Relaxed point defects in Ba4Sb4Se11 (Pnnm)

Each is one defect in a periodic cell, named by the atoms that it adds and removes. Nearby atoms may have rearranged, and its site needn't be the most stable one. Unless it was free, the lattice is the bulk crystal's, which may come from another functional.

One Se vacancy (Ba16Sb16Se43, charge +1, atomic moments summing to 0.5 μB), loosely relaxed in r2SCAN+rVV10:
75
Lattice="-8.901 0 0 0 0 -9.2316 0 -28.0168 0" pbc="T T T"
Se -7.154 -24.455 -9.228
Sb -3.355 -23.631 -9.153
Se -2.034 -21.449 -9.164
Se -6.302 -20.694 -9.151
Sb -7.676 -18.524 -9.202
Se -8.031 -14.802 -9.178
Se -5.857 -10.583 -9.19
Se -6.94 -6.697 -9.183
Sb -5.626 -4.475 -9.182
Se -1.764 -3.554 -9.209
Sb -8.566 -2.023 -9.206
Se -3.548 -27.267 -9.15
Sb -3.748 -12.132 -9.009
Se -1.627 -24.815 -7.353
Se -4.622 -13.94 -7.365
Se -7.273 -3.259 -7.313
Se -0.421 -18.867 -7.147
Ba -1.554 -15.576 -7.003
Ba -7.727 -12.288 -6.981
Ba -5.856 -26.384 -6.894
Ba -8.338 -22.197 -6.905
Ba -3.901 -19.845 -6.852
Ba -4.889 -8.17 -6.91
Ba -0.599 -5.741 -6.946
Ba -3.121 -1.667 -6.873
Se -2.688 -10.729 -6.674
Se -4.05 -4.94 -6.657
Se -4.782 -23.133 -6.631
Se -6.127 -17.152 -6.428
Se -0.052 -0.012 -6.437
Se -8.02 -14.81 -4.922
Sb -3.951 -12.058 -4.858
Sb -7.869 -18.404 -4.814
Se -6.085 -10.563 -4.706
Se -7.055 -6.759 -4.698
Sb -5.681 -4.549 -4.653
Se -3.566 -27.192 -4.601
Sb -0.785 -26.209 -4.56
Se -7.594 -24.701 -4.642
Sb -3.226 -23.505 -4.557
Se -1.852 -21.319 -4.572
Se -6.495 -20.547 -4.633
Se -2.755 -17.513 -4.621
Se -2.366 -7.434 -4.619
Se -1.34 -3.33 -4.565
Sb -8.162 -1.773 -4.605
Se -5.377 -0.849 -4.605
Sb -4.838 -15.972 -4.492
Se -0.857 -13.246 -4.438
Sb -1.027 -9.592 -4.4
Se -2.704 -10.789 -2.81
Se -8.891 -0.014 -2.741
Se -4.848 -23.081 -2.568
Se -6.104 -17.246 -2.629
Se -4.159 -4.949 -2.579
Ba -5.008 -8.189 -2.364
Ba -5.789 -26.316 -2.327
Ba -8.296 -22.163 -2.261
Ba -3.845 -19.861 -2.274
Ba -1.258 -15.761 -2.301
Ba -7.4 -12.435 -2.298
Ba -0.58 -5.778 -2.314
Ba -3.106 -1.655 -2.318
Se -8.469 -9.083 -2.151
Se -1.614 -24.76 -1.905
Se -0.361 -18.962 -1.936
Se -4.359 -13.925 -1.884
Se -7.26 -3.266 -1.835
Sb -5.264 -15.834 -0.325
Se -3.171 -17.328 -0.057
Se -0.946 -13.161 -0.137
Sb -1.145 -9.542 -0.128
Se -5.372 -0.797 -0.059
Sb -0.333 -25.999 -0.027
Se -2.51 -7.386 -0.044

One Se vacancy (Ba16Sb16Se43, charge -1, atomic moments summing to 0.5 μB), loosely relaxed in r2SCAN+rVV10:
75
Lattice="-8.901 0 0 0 0 -9.2316 0 -28.0168 0" pbc="T T T"
Se -3.567 -27.264 -9.153
Sb -3.379 -23.619 -9.19
Se -2.034 -21.462 -9.214
Se -6.28 -20.708 -9.205
Se -5.823 -10.541 -9.171
Se -6.988 -6.67 -9.168
Sb -5.638 -4.488 -9.188
Se -1.785 -3.535 -9.2
Sb -8.582 -2.011 -9.193
Sb -1.225 -9.474 -9.093
Sb -3.523 -11.919 -9.016
Se -1.638 -24.808 -7.375
Se -4.426 -14.053 -7.396
Se -7.32 -3.274 -7.297
Se -0.388 -18.914 -7.211
Ba -1.374 -15.661 -7.003
Ba -7.452 -12.465 -6.985
Ba -0.663 -5.833 -6.963
Ba -5.876 -26.374 -6.902
Ba -8.324 -22.142 -6.942
Ba -3.863 -19.822 -6.886
Ba -4.925 -8.195 -6.903
Ba -3.163 -1.685 -6.873
Se -4.782 -23.148 -6.667
Se -2.728 -10.776 -6.663
Se -4.101 -4.929 -6.634
Se -6.079 -17.312 -6.522
Se -0.076 -0.012 -6.449
Se -7.602 -24.698 -4.652
Sb -7.759 -18.393 -4.731
Se -0.854 -13.208 -4.678
Sb -4.048 -12.068 -4.708
Se -6.164 -10.523 -4.655
Se -7.093 -6.731 -4.665
Se -3.58 -27.198 -4.611
Sb -0.798 -26.202 -4.555
Sb -3.235 -23.515 -4.575
Se -1.854 -21.346 -4.598
Se -6.47 -20.617 -4.633
Se -2.696 -17.491 -4.636
Sb -4.819 -15.969 -4.627
Se -7.973 -14.805 -4.571
Se -2.406 -7.449 -4.61
Sb -5.732 -4.53 -4.631
Se -1.377 -3.345 -4.57
Sb -8.198 -1.796 -4.616
Se -5.411 -0.837 -4.602
Sb -1.005 -9.593 -4.367
Se -6.096 -17.279 -2.763
Se -2.757 -10.775 -2.802
Se -0.02 -0.026 -2.74
Se -4.849 -23.096 -2.576
Se -4.195 -4.925 -2.561
Ba -5.802 -26.311 -2.336
Ba -8.304 -22.115 -2.276
Ba -3.85 -19.805 -2.309
Ba -1.348 -15.647 -2.276
Ba -7.422 -12.39 -2.256
Ba -5.051 -8.213 -2.312
Ba -0.635 -5.864 -2.279
Ba -3.131 -1.674 -2.32
Se -4.351 -13.93 -2.081
Se -8.581 -9.136 -2.065
Se -0.358 -18.929 -2.008
Se -1.615 -24.766 -1.941
Se -7.308 -3.268 -1.835
Sb -5.13 -15.662 -0.238
Se -3.129 -17.356 -0.052
Se -5.402 -0.78 -0.068
Sb -0.354 -26.006 -0.041
Se -7.172 -24.466 -0.014
Sb -7.671 -18.502 -0.014
Se -7.902 -14.888 0.001
Se -0.853 -13.11 -0.034
Se -2.657 -7.281 0

One interstitial Ba atom (Ba17Sb16Se44, charge +2), loosely relaxed in r2SCAN+rVV10:
77
Lattice="-8.901 0 0 0 0 -9.2316 0 -28.0168 0" pbc="T T T"
Se -3.776 -27.612 -9.185
Sb -0.508 -25.942 -9.158
Sb -5.197 -15.738 -9.162
Se -7.986 -14.824 -9.22
Se -0.881 -13.137 -9.207
Se -5.779 -10.706 -9.211
Se -7.118 -24.72 -9.067
Se -6.223 -20.589 -9.139
Sb -7.655 -18.412 -9.145
Ba -6.927 -27.912 -7.591
Se -4.392 -13.972 -7.356
Se -7.319 -3.231 -7.41
Se -1.546 -24.614 -7.226
Se -0.351 -18.875 -7.15
Se -8.606 -9.203 -7.217
Ba -0.622 -6.032 -7.025
Ba -3.318 -2.088 -7.023
Ba -3.735 -19.519 -6.873
Ba -1.308 -15.617 -6.942
Ba -7.486 -12.384 -6.939
Ba -5.096 -8.331 -6.95
Ba -4.586 -25.52 -6.834
Ba -8.165 -22.029 -6.832
Se -4.17 -5.145 -6.729
Se -4.74 -22.522 -6.532
Se -6.088 -17.17 -6.491
Se -2.846 -10.839 -6.476
Se -0.728 -0.248 -6.318
Se -7.385 -24.947 -5.002
Se -5.342 -0.69 -4.828
Sb -0.739 -26.175 -4.697
Se -0.906 -13.194 -4.682
Se -2.49 -7.507 -4.683
Se -7.134 -6.785 -4.691
Sb -5.792 -4.624 -4.723
Se -1.29 -3.563 -4.669
Sb -3.208 -23.229 -4.553
Se -2.683 -17.422 -4.58
Sb -4.797 -15.908 -4.63
Sb -4.142 -12.019 -4.572
Se -6.229 -10.484 -4.595
Sb -1.142 -9.691 -4.636
Se -1.725 -21.196 -4.462
Se -6.47 -20.447 -4.465
Sb -7.793 -18.261 -4.492
Se -7.985 -14.735 -4.542
Sb -8.255 -1.879 -4.517
Se -3.548 -27.141 -4.316
Se -0.009 -27.989 -2.755
Se -6.076 -17.111 -2.715
Se -2.852 -10.778 -2.696
Se -4.227 -4.941 -2.664
Ba -2.918 -1.809 -2.551
Se -4.826 -22.946 -2.485
Ba -5.924 -26.32 -2.42
Ba -5.078 -8.245 -2.378
Ba -0.664 -6.054 -2.365
Ba -3.853 -19.619 -2.278
Ba -1.378 -15.535 -2.266
Ba -7.537 -12.349 -2.26
Ba -8.242 -21.988 -2.141
Se -8.535 -9.173 -2.056
Se -0.305 -18.795 -1.98
Se -7.372 -3.34 -1.994
Se -1.606 -24.664 -1.878
Se -4.476 -13.993 -1.832
Se -5.451 -1.153 -0.822
Sb -3.328 -23.374 -0.227
Sb -1.249 -9.586 -0.052
Se -2.677 -7.418 -0.057
Se -6.961 -6.666 -0.053
Se -1.851 -3.796 -0.103
Sb -8.748 -2.237 -0.13
Se -1.959 -21.286 -0.001
Se -3.087 -17.235 -0.032
Sb -3.676 -12.201 -0.02
Sb -5.594 -4.548 -0.042

One interstitial Ba atom (Ba17Sb16Se44, charge +1, atomic moments summing to 0.5 μB), loosely relaxed in r2SCAN+rVV10:
77
Lattice="-8.901 0 0 0 0 -9.2316 0 -28.0168 0" pbc="T T T"
Se -3.764 -27.597 -9.183
Sb -0.513 -25.978 -9.163
Se -1.957 -21.28 -9.214
Se -7.987 -14.823 -9.22
Se -0.879 -13.137 -9.206
Se -5.787 -10.704 -9.213
Se -7.127 -24.727 -9.06
Se -6.235 -20.59 -9.132
Sb -7.652 -18.416 -9.133
Sb -5.197 -15.749 -9.149
Ba -6.93 -27.956 -7.609
Se -4.387 -13.97 -7.358
Se -7.321 -3.264 -7.439
Se -1.577 -24.634 -7.223
Se -8.613 -9.204 -7.218
Se -0.345 -18.873 -7.138
Ba -0.621 -5.996 -7.053
Ba -5.106 -8.305 -6.961
Ba -3.308 -2.072 -7.028
Ba -3.727 -19.543 -6.865
Ba -1.304 -15.627 -6.939
Ba -7.486 -12.378 -6.939
Ba -4.628 -25.533 -6.789
Ba -8.177 -22.082 -6.82
Se -4.185 -5.14 -6.769
Se -4.736 -22.517 -6.497
Se -6.081 -17.171 -6.49
Se -2.858 -10.84 -6.481
Se -0.72 -0.273 -6.309
Se -7.395 -24.84 -4.904
Se -5.393 -0.693 -4.869
Sb -0.743 -26.2 -4.651
Se -0.908 -13.194 -4.683
Sb -1.144 -9.677 -4.65
Se -2.495 -7.506 -4.698
Se -7.146 -6.795 -4.706
Sb -5.803 -4.618 -4.745
Se -1.294 -3.61 -4.744
Se -2.684 -17.42 -4.575
Sb -4.798 -15.909 -4.629
Sb -4.142 -12.019 -4.57
Se -6.229 -10.485 -4.599
Sb -3.194 -23.235 -4.529
Se -1.711 -21.182 -4.457
Se -6.471 -20.445 -4.462
Sb -7.8 -18.275 -4.47
Se -7.984 -14.732 -4.537
Sb -8.256 -1.876 -4.492
Se -3.514 -27.093 -4.305
Se -0.006 -27.91 -2.659
Se -6.067 -17.114 -2.709
Se -2.862 -10.771 -2.696
Se -4.236 -4.945 -2.691
Ba -2.896 -1.787 -2.62
Se -4.815 -22.943 -2.457
Ba -5.914 -26.326 -2.421
Ba -5.086 -8.211 -2.393
Ba -0.662 -6.009 -2.391
Ba -3.849 -19.655 -2.27
Ba -1.379 -15.542 -2.263
Ba -7.539 -12.339 -2.26
Ba -8.236 -22.048 -2.149
Se -8.539 -9.166 -2.073
Se -0.302 -18.801 -1.975
Se -7.344 -3.348 -2.031
Se -1.629 -24.652 -1.849
Se -4.48 -13.997 -1.826
Se -5.406 -1.171 -0.826
Sb -3.323 -23.386 -0.188
Sb -8.722 -2.231 -0.17
Sb -1.246 -9.59 -0.066
Se -2.668 -7.43 -0.074
Se -6.956 -6.677 -0.07
Se -1.858 -3.766 -0.138
Se -3.084 -17.238 -0.028
Sb -3.68 -12.193 -0.027
Sb -5.569 -4.554 -0.038

One interstitial Sb atom (Ba16Sb17Se44, charge +1), loosely relaxed in r2SCAN+rVV10:
77
Lattice="-8.901 0 0 0 0 -9.2316 0 -28.0168 0" pbc="T T T"
Se -7.08 -24.485 -9.186
Se -5.767 -10.696 -9.189
Se -2.617 -7.368 -9.221
Se -6.892 -6.628 -9.192
Sb -5.555 -4.468 -9.211
Se -1.699 -3.606 -9.154
Se -5.143 -0.585 -9.192
Sb -8.54 -2.045 -9.139
Sb -3.707 -25.28 -7.986
Se -4.403 -14.012 -7.4
Se -1.306 -24.825 -7.258
Se -7.18 -3.228 -7.271
Se -0.417 -18.892 -7.219
Se -8.571 -9.167 -7.181
Ba -8.243 -22.021 -6.954
Ba -1.322 -15.625 -7.002
Ba -7.484 -12.373 -6.952
Ba -3.809 -19.684 -6.946
Ba -5.035 -8.229 -6.89
Ba -0.57 -5.923 -6.93
Ba -3.215 -1.857 -6.817
Ba -6.43 -26.717 -6.681
Se -6.098 -17.219 -6.583
Se -4.082 -5.037 -6.592
Se -4.717 -23.079 -6.504
Se -2.815 -10.815 -6.471
Se -0.323 -0.193 -6.328
Se -3.673 -27.229 -4.699
Se -1.77 -21.242 -4.65
Sb -7.772 -18.339 -4.664
Se -2.71 -17.447 -4.689
Sb -4.832 -15.951 -4.701
Se -0.901 -13.223 -4.725
Sb -2.973 -23.476 -4.576
Se -6.419 -20.522 -4.644
Se -7.987 -14.773 -4.558
Sb -4.112 -12.012 -4.586
Se -6.2 -10.482 -4.597
Sb -1.092 -9.658 -4.607
Se -2.421 -7.489 -4.602
Se -7.089 -6.775 -4.609
Sb -5.702 -4.617 -4.597
Sb -8.226 -1.922 -4.618
Se -7.633 -24.717 -4.532
Se -1.341 -3.519 -4.545
Se -5.453 -0.894 -4.474
Sb -0.849 -26.248 -4.31
Se -4.795 -23.052 -2.776
Se -6.1 -17.188 -2.799
Se -2.831 -10.799 -2.683
Se -8.88 -0.125 -2.671
Se -4.147 -5.065 -2.539
Ba -3.823 -19.644 -2.407
Ba -3.139 -1.946 -2.388
Ba -5.685 -26.337 -2.317
Ba -8.272 -22.097 -2.316
Ba -1.387 -15.577 -2.325
Ba -7.547 -12.324 -2.282
Ba -5.058 -8.241 -2.312
Ba -0.571 -5.931 -2.248
Se -0.368 -18.862 -2.118
Se -1.545 -24.692 -2.023
Se -8.518 -9.142 -2.015
Se -4.465 -13.994 -1.871
Se -7.227 -3.253 -1.789
Se -2.948 -27.624 -0.181
Sb -0.306 -25.977 -0.217
Sb -4.168 -22.826 -0.156
Se -2.065 -21.414 -0.077
Se -3.094 -17.28 -0.085
Se -6.313 -20.483 -0.029
Sb -7.8 -18.34 -0.038
Sb -5.189 -15.76 -0.011
Se -7.994 -14.817 -0.037
Se -0.879 -13.132 -0.012
Sb -3.669 -12.188 -0.036
Sb -1.232 -9.542 -0.006

One interstitial Sb atom (Ba16Sb17Se44, charge +3), loosely relaxed in r2SCAN+rVV10:
77
Lattice="-8.901 0 0 0 0 -9.2316 0 -28.0168 0" pbc="T T T"
Se -6.174 -20.657 -9.215
Se -0.893 -13.154 -9.178
Se -5.754 -10.68 -9.184
Sb -1.286 -9.497 -9.229
Se -2.664 -7.306 -9.207
Se -6.93 -6.562 -9.217
Se -1.666 -3.611 -9.199
Se -7.24 -24.748 -9.148
Sb -5.187 -15.707 -9.116
Sb -8.594 -1.97 -9.096
Se -1.693 -20.953 -8.838
Sb -4.165 -24.907 -7.888
Se -0.428 -19.178 -7.493
Se -4.334 -13.977 -7.36
Se -1.592 -24.705 -7.312
Se -8.611 -9.158 -7.16
Se -7.189 -3.03 -7.174
Ba -6.343 -27.319 -7.056
Ba -1.245 -15.671 -6.964
Ba -3.31 -1.934 -6.961
Ba -7.453 -12.378 -6.928
Ba -5.069 -8.235 -6.878
Ba -0.595 -5.931 -6.932
Ba -8.143 -22.222 -6.817
Ba -3.92 -19.547 -6.81
Se -6.214 -17.193 -6.608
Se -4.138 -5.043 -6.563
Se -4.767 -22.714 -6.483
Se -2.842 -10.82 -6.417
Se -0.46 -0.154 -6.408
Se -7.532 -24.922 -4.872
Se -3.753 -27.185 -4.849
Sb -4.886 -15.871 -4.807
Se -0.928 -13.212 -4.78
Sb -1.11 -9.639 -4.652
Sb -8.233 -1.982 -4.721
Sb -0.809 -26.307 -4.569
Sb -3.134 -23.444 -4.591
Se -2.77 -17.403 -4.642
Se -6.237 -10.434 -4.566
Se -2.457 -7.472 -4.609
Se -7.114 -6.716 -4.579
Sb -5.75 -4.563 -4.605
Se -1.363 -3.522 -4.631
Se -1.771 -21.309 -4.455
Se -6.418 -20.515 -4.512
Sb -7.788 -18.344 -4.45
Sb -4.158 -11.979 -4.52
Se -5.306 -0.996 -4.501
Se -8.033 -14.765 -4.447
Se -6.126 -17.128 -2.824
Se -8.886 -27.988 -2.722
Se -4.895 -23.051 -2.63
Se -2.867 -10.76 -2.631
Ba -5.831 -26.403 -2.469
Se -4.169 -4.916 -2.509
Ba -2.865 -1.731 -2.435
Ba -3.823 -19.594 -2.292
Ba -1.462 -15.502 -2.274
Ba -7.609 -12.275 -2.252
Ba -5.077 -8.212 -2.299
Ba -0.617 -5.951 -2.27
Ba -8.209 -22.094 -2.184
Se -0.293 -18.867 -2.099
Se -1.594 -24.646 -1.974
Se -8.553 -9.102 -1.964
Se -4.531 -14.017 -1.865
Se -7.178 -3.044 -1.719
Sb -3.195 -23.083 -0.629
Se -5.337 -0.97 -0.526
Sb -0.557 -26.137 -0.053
Sb -7.564 -18.46 -0.1
Sb -3.659 -12.161 -0.141
Sb -5.493 -4.489 -0.065
Se -3.451 -27.472 -0.036
Se -3.112 -17.265 -0.015
Se -7.988 -14.831 -0.034

One interstitial Sb atom (Ba16Sb17Se44, charge -1), loosely relaxed in r2SCAN+rVV10:
77
Lattice="-8.901 0 0 0 0 -9.2316 0 -28.0168 0" pbc="T T T"
Se -6.199 -20.457 -9.211
Sb -7.709 -18.351 -9.213
Sb -5.159 -15.787 -9.214
Se -5.786 -10.692 -9.194
Se -1.728 -3.515 -9.192
Se -5.669 -0.626 -9.183
Se -6.942 -24.302 -9.129
Sb -8.371 -1.902 -9.149
Sb -3.569 -25.536 -8.08
Se -1.18 -24.86 -7.366
Se -4.387 -14.001 -7.392
Se -7.314 -3.363 -7.263
Se -0.34 -18.88 -7.173
Se -8.619 -9.14 -7.183
Ba -1.302 -15.657 -6.98
Ba -7.499 -12.35 -6.951
Ba -0.711 -5.81 -6.97
Ba -3.351 -1.742 -6.952
Ba -8.175 -22.089 -6.944
Ba -3.705 -19.81 -6.913
Ba -5.101 -8.156 -6.908
Ba -6.485 -26.609 -6.757
Se -5.993 -17.246 -6.555
Se -4.132 -5.01 -6.644
Se -4.665 -23.099 -6.472
Se -2.856 -10.802 -6.475
Se -0.352 -0.199 -6.393
Sb -4.743 -15.984 -4.672
Se -0.896 -13.238 -4.693
Sb -8.334 -1.934 -4.696
Se -3.756 -27.21 -4.645
Se -7.646 -24.662 -4.555
Sb -2.927 -23.5 -4.594
Se -1.677 -21.258 -4.601
Se -6.351 -20.526 -4.604
Sb -7.707 -18.367 -4.612
Se -2.637 -17.497 -4.648
Se -7.949 -14.759 -4.568
Sb -4.137 -12.005 -4.584
Se -6.226 -10.471 -4.606
Sb -1.129 -9.625 -4.631
Se -2.482 -7.483 -4.616
Se -7.161 -6.727 -4.635
Sb -5.717 -4.577 -4.63
Se -1.516 -3.439 -4.552
Se -5.541 -0.878 -4.543
Sb -0.874 -26.197 -4.302
Se -6 -17.208 -2.765
Se -4.702 -23.107 -2.74
Se -2.875 -10.78 -2.686
Se -0.001 -0.145 -2.744
Se -4.187 -5.06 -2.557
Ba -5.847 -26.354 -2.256
Ba -3.728 -19.778 -2.336
Ba -1.35 -15.61 -2.305
Ba -7.556 -12.303 -2.275
Ba -5.13 -8.18 -2.337
Ba -0.695 -5.811 -2.258
Ba -3.342 -1.862 -2.293
Ba -8.157 -22.15 -2.232
Se -0.281 -18.846 -2.079
Se -1.383 -24.69 -2.005
Se -8.56 -9.113 -2.037
Se -4.462 -13.999 -1.856
Se -7.343 -3.333 -1.85
Sb -0.254 -26.194 -0.258
Se -2.589 -27.529 -0.208
Sb -4.098 -22.958 -0.073
Se -3.05 -17.288 -0.058
Se -1.929 -21.495 -0.027
Se -7.978 -14.817 -0.02
Se -0.879 -13.142 -0.002
Sb -3.679 -12.181 -0.042
Sb -1.257 -9.545 -0.025
Se -2.67 -7.405 -0.014
Se -6.94 -6.626 -0.005
Sb -5.66 -4.406 -0.015

One interstitial Sb atom (Ba16Sb17Se44, charge -3), loosely relaxed in r2SCAN+rVV10:
77
Lattice="-8.901 0 0 0 0 -9.2316 0 -28.0168 0" pbc="T T T"
Se -2.969 -27.349 -9.177
Se -6.064 -20.471 -9.189
Sb -5.208 -15.847 -9.199
Se -8.177 -15.396 -9.228
Se -1.023 -12.93 -9.227
Se -6.015 -10.615 -9.172
Se -7.009 -6.622 -9.218
Se -1.742 -3.54 -9.2
Sb -4.929 -22.882 -9.088
Sb -7.757 -18.052 -9.135
Sb -5.68 -4.412 -9.069
Sb -0.606 -26.334 -8.777
Se -4.522 -13.938 -7.435
Se -7.398 -3.444 -7.279
Se -0.374 -18.774 -7.166
Se -8.794 -9.169 -7.202
Ba -5.541 -26.402 -6.999
Ba -1.512 -15.516 -7.009
Ba -7.63 -12.372 -7.016
Ba -0.769 -5.858 -7
Ba -8.218 -22.148 -6.879
Ba -3.712 -19.779 -6.906
Ba -5.225 -8.187 -6.929
Ba -3.103 -1.752 -6.892
Se -1.528 -24.807 -6.83
Se -4.166 -4.97 -6.659
Se -5.962 -17.222 -6.534
Se -3.026 -10.771 -6.481
Se -8.828 -0.261 -6.457
Se -4.993 -23.014 -6.443
Se -7.367 -24.94 -4.801
Sb -0.629 -26.411 -4.726
Se -1.712 -21.18 -4.66
Se -6.37 -20.409 -4.664
Sb -1.268 -9.613 -4.685
Sb -2.945 -23.468 -4.554
Sb -7.737 -18.251 -4.584
Se -2.654 -17.456 -4.622
Sb -4.754 -15.94 -4.617
Se -8.06 -14.726 -4.603
Se -0.982 -13.165 -4.641
Sb -4.306 -11.996 -4.603
Se -6.397 -10.468 -4.604
Se -2.607 -7.455 -4.642
Se -7.215 -6.707 -4.65
Sb -5.759 -4.552 -4.604
Se -5.4 -0.837 -4.623
Se -3.432 -27.288 -4.504
Se -1.395 -3.398 -4.516
Sb -8.145 -1.93 -4.333
Se -1.066 -24.347 -2.753
Se -4.785 -23.042 -2.75
Se -5.951 -17.249 -2.741
Se -3.038 -10.753 -2.71
Se -4.193 -5.011 -2.6
Se -0.021 -0.132 -2.562
Ba -5.839 -26.417 -2.325
Ba -8.027 -21.866 -2.29
Ba -3.642 -19.804 -2.299
Ba -1.509 -15.473 -2.254
Ba -5.249 -8.157 -2.325
Ba -0.819 -5.851 -2.265
Ba -7.658 -12.311 -2.198
Ba -3.224 -1.781 -2.222
Se -8.713 -9.106 -2.058
Se -0.27 -18.682 -2.026
Se -7.415 -3.44 -1.895
Se -4.612 -13.972 -1.83
Sb -2.269 -24.211 -0.469
Se -7.121 -24.314 -0.073
Se -3.008 -17.319 -0.071
Sb -3.743 -12.079 -0.08
Sb -1.435 -9.57 -0.07
Se -1.689 -21.648 -0.038
Se -2.811 -7.359 -0.02
Sb -8.306 -1.886 -0.008
Se -5.695 -0.778 -0.028

One interstitial Sb atom (Ba16Sb17Se44, charge +2, atomic moments summing to 0.6 μB), relaxed in r2SCAN+rVV10:
77
Lattice="-8.901 0 0 0 0 -9.2316 0 -28.0168 0" pbc="T T T"
Se -3.452 -27.464 -9.212
Se -7.278 -24.725 -9.159
Se -1.945 -21.122 -9.16
Se -6.275 -20.648 -9.204
Sb -7.691 -18.462 -9.218
Se -0.883 -13.141 -9.161
Se -5.745 -10.675 -9.171
Sb -1.228 -9.512 -9.217
Se -2.613 -7.333 -9.18
Se -6.89 -6.584 -9.184
Se -1.678 -3.607 -9.162
Sb -5.201 -15.717 -9.096
Sb -8.559 -2.012 -9.15
Sb -4.265 -24.857 -7.774
Se -1.637 -24.709 -7.376
Se -4.327 -13.97 -7.354
Se -0.417 -18.97 -7.26
Se -7.152 -3.091 -7.236
Se -8.558 -9.163 -7.129
Ba -6.381 -27.356 -7.046
Ba -1.226 -15.676 -6.958
Ba -8.272 -22.098 -6.889
Ba -3.859 -19.543 -6.89
Ba -7.4 -12.398 -6.921
Ba -5.025 -8.25 -6.861
Ba -0.545 -5.918 -6.918
Ba -3.309 -1.934 -6.916
Se -6.173 -17.17 -6.584
Se -4.1 -5.059 -6.583
Se -4.847 -22.677 -6.444
Se -2.789 -10.841 -6.394
Se -0.448 -0.248 -6.431
Se -7.521 -24.904 -4.953
Se -3.733 -27.205 -4.818
Se -0.885 -13.201 -4.828
Sb -4.872 -15.88 -4.746
Sb -1.062 -9.637 -4.68
Sb -8.236 -1.986 -4.679
Sb -0.801 -26.285 -4.63
Se -6.477 -20.487 -4.554
Se -2.754 -17.407 -4.642
Se -2.413 -7.474 -4.608
Se -7.07 -6.731 -4.57
Sb -5.698 -4.576 -4.594
Se -1.37 -3.526 -4.595
Sb -3.215 -23.421 -4.541
Se -1.827 -21.298 -4.521
Sb -7.825 -18.29 -4.503
Sb -4.087 -12.004 -4.474
Se -6.17 -10.463 -4.545
Se -5.336 -0.98 -4.469
Se -8.011 -14.751 -4.377
Se -6.136 -17.105 -2.798
Se -8.88 0.003 -2.785
Se -4.924 -22.928 -2.582
Se -2.803 -10.769 -2.595
Ba -5.844 -26.343 -2.485
Se -4.132 -4.939 -2.513
Ba -2.894 -1.748 -2.395
Ba -3.888 -19.58 -2.33
Ba -1.464 -15.497 -2.272
Ba -5.035 -8.216 -2.278
Se -1.505 -24.792 -2.176
Ba -8.288 -22.046 -2.242
Ba -7.622 -12.251 -2.241
Ba -0.588 -5.939 -2.25
Se -0.333 -18.827 -2.091
Se -8.501 -9.079 -1.943
Se -4.533 -13.999 -1.843
Se -7.229 -3.187 -1.783
Sb -3.132 -23.242 -0.654
Se -5.327 -0.908 -0.495
Sb -0.552 -26.148 -0.132
Sb -3.649 -12.168 -0.134
Se -3.112 -17.251 -0.036
Se -7.979 -14.817 -0.036
Sb -5.506 -4.469 -0.014

One interstitial Se atom (Ba16Sb16Se45, charge +2), loosely relaxed in r2SCAN+rVV10:
77
Lattice="-8.901 0 0 0 0 -9.2316 0 -28.0168 0" pbc="T T T"
Sb -0.162 -26.08 -9.219
Se -3.224 -17.314 -9.205
Se -0.987 -13.152 -9.175
Se -5.833 -10.658 -9.163
Se -6.868 -6.573 -9.223
Sb -5.499 -4.419 -9.174
Sb -5.28 -15.705 -9.087
Se -1.42 -24.715 -7.431
Se -7.218 -3.229 -7.36
Se -4.441 -13.99 -7.315
Se -1.824 -21.181 -7.168
Se -0.42 -19.151 -7.165
Se -8.632 -9.155 -7.152
Ba -0.553 -5.869 -6.964
Ba -5.595 -26.414 -6.917
Ba -7.811 -22.442 -6.891
Ba -1.358 -15.649 -6.933
Ba -7.538 -12.369 -6.909
Ba -5.04 -8.16 -6.895
Ba -2.922 -1.72 -6.906
Ba -4.426 -19.457 -6.824
Se -4.454 -22.962 -6.661
Se -4.027 -4.906 -6.678
Se -6.559 -17.067 -6.515
Se -8.697 -0.046 -6.519
Se -2.902 -10.825 -6.408
Se -1.039 -13.171 -4.774
Sb -0.592 -26.316 -4.741
Se -2.99 -17.369 -4.678
Sb -5.108 -15.839 -4.71
Sb -1.133 -9.61 -4.687
Se -7.046 -6.691 -4.651
Sb -5.641 -4.53 -4.65
Se -5.189 -0.869 -4.673
Se -3.379 -27.203 -4.633
Se -7.378 -24.764 -4.648
Se -6.281 -10.431 -4.566
Se -2.443 -7.44 -4.632
Se -1.186 -3.356 -4.593
Sb -7.975 -1.875 -4.553
Sb -3.055 -23.5 -4.53
Se -6.482 -20.538 -4.496
Sb -4.207 -11.965 -4.485
Sb -7.924 -18.408 -4.368
Se -8.186 -14.76 -4.369
Se -1.767 -21.23 -4.342
Se -8.778 -28.012 -2.809
Se -6.305 -17.135 -2.713
Se -4.718 -23.164 -2.572
Se -2.929 -10.751 -2.582
Se -4.085 -4.914 -2.616
Ba -5.677 -26.491 -2.388
Ba -2.968 -1.731 -2.357
Ba -8.136 -22.342 -2.309
Ba -4.013 -19.663 -2.347
Ba -1.593 -15.532 -2.251
Ba -5.076 -8.131 -2.331
Ba -0.568 -5.868 -2.312
Ba -7.703 -12.238 -2.238
Se -0.489 -18.934 -2.024
Se -8.563 -9.074 -1.984
Se -1.464 -24.868 -1.932
Se -7.208 -3.249 -1.919
Se -4.627 -14.031 -1.83
Se -2.023 -21.513 -0.41
Sb -3.22 -23.858 -0.17
Se -6.935 -24.572 -0.069
Se -6.318 -20.641 -0.095
Sb -7.802 -18.538 -0.057
Sb -3.752 -12.132 -0.12
Se -3.37 -27.29 -0.033
Se -8.1 -14.832 -0.018
Sb -1.299 -9.479 -0.018
Se -2.64 -7.299 -0.004
Se -1.685 -3.61 -0.008
Sb -8.51 -2.061 -0.041
Se -5.217 -0.79 -0.011
